Crystal record: CaAuZn2Pb (I4mm)

CaAuZn2Pb was built from CaAuZn2Ge (I4mm; itself a constructed crystal) by replacing Ge by Pb.

The geometry is from r2SCAN (our DFT code, 500 eV cutoff) under symmetry constraints. Values from the hybrid HSE06 (our DFT code), PBEsol (our DFT code) and the machine-learned potential MACE-MPA-0 follow a separate relaxation.

Computing times, on virtual CPUs of a shared AMD EPYC server
Method | k-points | One run
r2SCAN (our DFT code) | 9×9×9 | 69 s on 1 CPU
PBEsol (our DFT code) | 9×9×9 | 49 s on 1 CPU
rMS-RPBEl (VASP) | 9×9×9 | not given
r2SCAN+SOC (our DFT code) | 9×9×9 | 2 min on 1 CPU
HSE06 (our DFT code) | 7×7×7 | 58 s on 4 CPUs
HSE12s (our DFT code) | 7×7×7 | 63 s on 4 CPUs
MACE-MPA-0 | n/a | under 1 s on 1 CPU
One run is the wall time to compute the 5-atom cell from scratch, at fixed geometry with those k-points, plus any analysis of its bands, orbitals and charges, which differs between methods.

HSE06 tends to make a metal's bands too wide and its moments too large, so a GGA is often nearer to measurement. The density of states is a broadened average over interpolated bands, and can be 20% or more from the value at the Fermi level itself.

Property | r2SCAN | HSE06 | PBEsol | MACE-MPA-0
Formation energy (eV/atom) | −0.374 | −0.341 | −0.322 | −0.327
Volume per atom (Å³) | 22.19 | 22.74 | 21.74 | 23.13
Bulk modulus (GPa) | n/a | n/a | 56 | 39
Density of states at E_F (states/eV per atom) | 0.42 | 0.39 | 0.42 | n/a
Shear modulus (GPa) | n/a | n/a | 14 | 10
Highest phonon at Γ (cm⁻¹) | 156 | 145 | 160 | 141

It has no band gap in r2SCAN. It has none in HSE06 or HSE12s either.

At 0 K, r2SCAN finds no imaginary vibration at the zone centre, though HSE06 finds it unstable against strain.

{"space_group": "I4mm (No. 107)", "abc_angstrom": [4.162, 4.162, 12.809], "angles": [90, 90, 90], "sites": [["Ca", "2a", 0, 0, 0.0328], ["Zn", "4b", 0, 0.5, 0.2429], ["Pb", "2a", 0, 0, 0.3944], ["Au", "2a", 0, 0, 0.6202]]}